Relaxed structures: monolayer HfSe2 on Ti(10-11)

The learned potential PET-MAD placed the sheet on the contact. DFT then relaxed the sheet and the contact's outer planes.

The sheet on a slab of the contact (Hf15Se30Ti96), relaxed in r2SCAN+rVV10:
141
Lattice="-5.6317 -9.7544 0 13.1406 -9.7544 0 0 0 26.2997" pbc="T T F"
Ti 7.847 -16.411 7.023
Ti 2.529 -14.785 7.023
Ti 9.255 -13.972 7.023
Ti 3.937 -12.347 7.023
Ti 10.663 -11.534 7.023
Ti -1.382 -10.721 7.023
Ti 5.344 -9.908 7.023
Ti 12.071 -9.095 7.023
Ti 0.026 -8.282 7.023
Ti 6.752 -7.469 7.023
Ti 1.434 -5.844 7.023
Ti 2.841 -3.405 7.023
Ti 5.014 -16.317 7.303
Ti 6.422 -13.879 7.303
Ti 1.103 -12.253 7.303
Ti 7.83 -11.44 7.303
Ti -4.216 -10.627 7.303
Ti 2.511 -9.814 7.303
Ti 9.238 -9.001 7.303
Ti -2.808 -8.189 7.303
Ti 3.919 -7.376 7.303
Ti -1.4 -5.75 7.303
Ti 5.327 -4.937 7.303
Ti 0.008 -3.311 7.303
Ti 8.21 -18.288 9.138
Ti 9.618 -15.849 9.138
Ti 4.299 -14.223 9.138
Ti 11.026 -13.41 9.138
Ti -1.02 -12.598 9.138
Ti 5.707 -11.785 9.138
Ti 12.434 -10.972 9.138
Ti 0.388 -10.159 9.138
Ti 7.115 -9.346 9.138
Ti 1.796 -7.72 9.138
Ti 8.523 -6.907 9.138
Ti 3.204 -5.282 9.138
Ti 6.784 -15.755 9.409
Ti 1.465 -14.13 9.409
Ti 8.192 -13.317 9.409
Ti 2.873 -11.691 9.409
Ti 9.6 -10.878 9.409
Ti -2.446 -10.065 9.409
Ti 4.281 -9.252 9.409
Ti 11.008 -8.44 9.409
Ti -1.038 -7.627 9.409
Ti 5.689 -6.814 9.409
Ti 0.37 -5.188 9.409
Ti 1.778 -2.749 9.409
Ti 4.661 -16.1 11.443
Ti 6.069 -13.661 11.443
Ti 0.75 -12.036 11.443
Ti 7.477 -11.223 11.443
Ti -4.568 -10.41 11.443
Ti 2.158 -9.597 11.443
Ti 8.885 -8.784 11.443
Ti -3.16 -7.971 11.443
Ti 3.566 -7.158 11.443
Ti -1.752 -5.533 11.443
Ti 4.974 -4.72 11.443
Ti -0.345 -3.094 11.443
Ti 7.146 -17.632 11.641
Ti 8.554 -15.194 11.641
Ti 3.236 -13.568 11.641
Ti 9.962 -12.755 11.641
Ti -2.083 -11.942 11.641
Ti 4.644 -11.129 11.641
Ti 11.37 -10.316 11.641
Ti -0.675 -9.503 11.641
Ti 6.051 -8.691 11.641
Ti 0.733 -7.065 11.641
Ti 7.459 -6.252 11.641
Ti 2.141 -4.626 11.641
Ti 6.508 -15.521 13.515
Ti 4.181 -9.163 13.496
Ti 5.011 -6.657 13.457
Ti 7.877 -13.034 13.568
Ti 10.678 -8.116 13.616
Ti 1.567 -2.593 13.588
Ti 3.606 -15.211 13.677
Ti 4.851 -13.006 13.693
Ti -0.624 -12.315 13.726
Ti 2.753 -11.638 13.69
Ti 0.126 -4.871 13.709
Ti 10.225 -14.633 13.799
Ti 1.241 -14.242 13.796
Ti 11.442 -12.325 13.797
Ti 6.34 -10.576 13.841
Ti 0.764 -9.771 13.839
Ti -1.149 -7.528 13.772
Ti 2.164 -7.293 13.778
Ti 9.234 -10.409 13.924
Ti -2.513 -9.964 13.945
Ti 12.995 -9.884 13.925
Ti 7.635 -7.823 13.969
Ti -4.255 -7.395 13.963
Ti 3.161 -4.773 14.272
Se 2.784 -9.267 15.533
Se 9.451 -12.599 15.567
Se 1.241 -12.311 15.557
Se -2.343 -12.186 15.583
Se 6.013 -6.229 15.626
Se 6.096 -12.675 15.743
Se 1.175 -6.063 15.731
Se -0.044 -2.544 15.675
Se 3.757 -16.38 15.832
Se 7.566 -9.533 15.847
Se -0.67 -9.19 15.846
Se 7.326 -15.941 15.944
Se 11.135 -9.413 15.878
Se -4.136 -9.226 15.883
Se -2.36 -6.327 15.853
Hf 3.512 -13.664 16.452
Hf 5.066 -10.401 16.581
Hf 3.567 -6.881 16.651
Hf 5.128 -4.06 16.878
Hf -1.835 -3.996 17.095
Hf 1.725 -3.905 17.18
Hf 1.357 -10.375 17.495
Hf 9.345 -10.608 17.582
Hf -2.372 -10.35 17.622
Hf 7.462 -7.278 17.587
Hf -0.169 -0.6 17.636
Hf 5.622 -17.067 17.689
Hf 7.317 -13.946 17.729
Hf -4.202 -7.284 17.719
Hf -0.54 -7.162 17.674
Se 3.468 -11.609 18.302
Se 5.21 -8.351 18.288
Se 1.673 -14.621 18.405
Se 3.534 -5.133 18.641
Se 5.106 -14.687 18.701
Se 7.187 -11.521 18.684
Se 1.685 -8.135 18.67
Se -0.41 -11.725 18.763
Se 9.437 -14.725 18.92
Se -0.12 -4.943 18.887
Se 11.148 -11.762 18.973
Se 1.608 -1.965 19.047
Se 9.222 -8.461 19.108
Se -2.203 -8.318 19.272
Se 7.245 -18.19 19.394

The sheet on a slab of the contact (Hf15Se30Ti120), relaxed in r2SCAN+rVV10:
165
Lattice="-5.6317 -9.7544 0 13.1406 -9.7544 0 0 0 28.5449" pbc="T T F"
Ti 6.077 -16.973 7.026
Ti 7.485 -14.534 7.026
Ti 2.166 -12.908 7.026
Ti 8.893 -12.096 7.026
Ti -3.153 -11.283 7.026
Ti 3.574 -10.47 7.026
Ti 10.301 -9.657 7.026
Ti -1.745 -8.844 7.026
Ti 4.982 -8.031 7.026
Ti -0.337 -6.406 7.026
Ti 6.39 -5.593 7.026
Ti 1.071 -3.967 7.026
Ti 4.651 -14.441 7.309
Ti -0.667 -12.815 7.309
Ti 6.059 -12.002 7.309
Ti 0.74 -10.376 7.309
Ti 7.467 -9.563 7.309
Ti -4.578 -8.75 7.309
Ti 2.148 -7.938 7.309
Ti 8.875 -7.125 7.309
Ti -3.17 -6.312 7.309
Ti 3.556 -5.499 7.309
Ti -1.762 -3.873 7.309
Ti -0.354 -1.435 7.309
Ti 7.847 -16.411 9.135
Ti 2.529 -14.785 9.135
Ti 9.255 -13.972 9.135
Ti 3.937 -12.347 9.135
Ti 10.663 -11.534 9.135
Ti -1.382 -10.721 9.135
Ti 5.344 -9.908 9.135
Ti 12.071 -9.095 9.135
Ti 0.026 -8.282 9.135
Ti 6.752 -7.469 9.135
Ti 1.434 -5.844 9.135
Ti 2.841 -3.405 9.135
Ti 5.014 -16.317 9.424
Ti 6.422 -13.879 9.424
Ti 1.103 -12.253 9.424
Ti 7.83 -11.44 9.424
Ti -4.216 -10.627 9.424
Ti 2.511 -9.814 9.424
Ti 9.238 -9.001 9.424
Ti -2.808 -8.189 9.424
Ti 3.919 -7.376 9.424
Ti -1.4 -5.75 9.424
Ti 5.327 -4.937 9.424
Ti 0.008 -3.311 9.424
Ti 8.21 -18.288 11.398
Ti 9.618 -15.849 11.398
Ti 4.299 -14.223 11.398
Ti 11.026 -13.41 11.398
Ti -1.02 -12.598 11.398
Ti 5.707 -11.785 11.398
Ti 12.434 -10.972 11.398
Ti 0.388 -10.159 11.398
Ti 7.115 -9.346 11.398
Ti 1.796 -7.72 11.398
Ti 8.523 -6.907 11.398
Ti 3.204 -5.282 11.398
Ti 6.784 -15.755 11.667
Ti 1.465 -14.13 11.667
Ti 8.192 -13.317 11.667
Ti 2.873 -11.691 11.667
Ti 9.6 -10.878 11.667
Ti -2.446 -10.065 11.667
Ti 4.281 -9.252 11.667
Ti 11.008 -8.44 11.667
Ti -1.038 -7.627 11.667
Ti 5.689 -6.814 11.667
Ti 0.37 -5.188 11.667
Ti 1.778 -2.749 11.667
Ti 4.661 -16.1 13.672
Ti 6.069 -13.661 13.672
Ti 0.75 -12.036 13.672
Ti 7.477 -11.223 13.672
Ti -4.568 -10.41 13.672
Ti 2.158 -9.597 13.672
Ti 8.885 -8.784 13.672
Ti -3.16 -7.971 13.672
Ti 3.566 -7.158 13.672
Ti -1.752 -5.533 13.672
Ti 4.974 -4.72 13.672
Ti -0.345 -3.094 13.672
Ti 7.146 -17.632 13.885
Ti 8.554 -15.194 13.885
Ti 3.236 -13.568 13.885
Ti 9.962 -12.755 13.885
Ti -2.083 -11.942 13.885
Ti 4.644 -11.129 13.885
Ti 11.37 -10.316 13.885
Ti -0.675 -9.503 13.885
Ti 6.051 -8.691 13.885
Ti 0.733 -7.065 13.885
Ti 7.459 -6.252 13.885
Ti 2.141 -4.626 13.885
Ti -3.115 -9.901 15.691
Ti 1.683 -2.662 15.736
Ti 6.576 -15.596 15.827
Ti 2.552 -11.379 15.839
Ti 4.007 -9.021 15.754
Ti 5.379 -6.519 15.8
Ti 1.1 -8.71 15.917
Ti 2.343 -6.502 15.931
Ti 0.261 -5.133 15.931
Ti 3.305 -15.552 16.038
Ti 9.516 -10.772 16.03
Ti 7.724 -8.102 16.031
Ti 10.769 -8.11 15.958
Ti -3.129 -5.815 15.958
Ti -0.34 -0.787 16.014
Ti -1.258 -7.742 16.051
Ti 3.838 -4.071 16.087
Ti -1.737 -3.269 16.09
Ti 1.094 -13.65 16.191
Ti 8.146 -13.213 16.201
Ti 4.868 -13.113 16.157
Ti -0.506 -11.069 16.208
Ti 6.389 -10.626 16.2
Ti 8.161 -17.776 16.518
Se 8.299 -15.427 17.821
Se 6.943 -6.089 17.808
Se -1.268 -5.789 17.789
Se 0.285 -2.75 17.773
Se 4.965 -15.535 17.911
Se -2.128 -9.478 17.87
Se 11.808 -9.314 17.969
Se 3.591 -6.163 17.979
Se -0.576 -12.77 18.092
Se 3.002 -12.649 18.113
Se 6.505 -12.462 18.119
Se 9.972 -12.431 18.095
Se 1.247 -9.863 18.079
Se 8.28 -9.561 18.083
Se 4.822 -9.429 18.183
Hf 1.005 -7.149 18.69
Hf 2.56 -3.891 18.824
Hf -4.572 -10.12 18.895
Hf -3.004 -7.303 19.114
Hf 8.804 -7.229 19.334
Hf 6.726 -16.905 19.412
Hf -1.147 -3.859 19.735
Hf 1.214 -13.851 19.812
Hf -0.677 -10.52 19.834
Hf 4.84 -13.597 19.87
Hf 8.263 -13.58 19.863
Hf 3.116 -10.553 19.929
Hf 10.097 -10.401 19.915
Hf 6.441 -10.523 19.955
Hf 4.813 -7.432 19.966
Se -2.931 -11.594 20.532
Se 0.96 -5.098 20.543
Se -0.833 -8.105 20.645
Se -4.601 -8.366 20.88
Se 2.605 -8.172 20.942
Se 4.684 -5.006 20.919
Se -0.82 -1.619 20.912
Se -2.915 -5.209 20.999
Se 10.517 -8.182 21.125
Se 3.015 -14.999 21.211
Se 6.935 -8.209 21.156
Se 6.615 -14.962 21.281
Se 1.09 -11.705 21.346
Se 8.434 -11.553 21.518
Se 4.746 -11.673 21.627
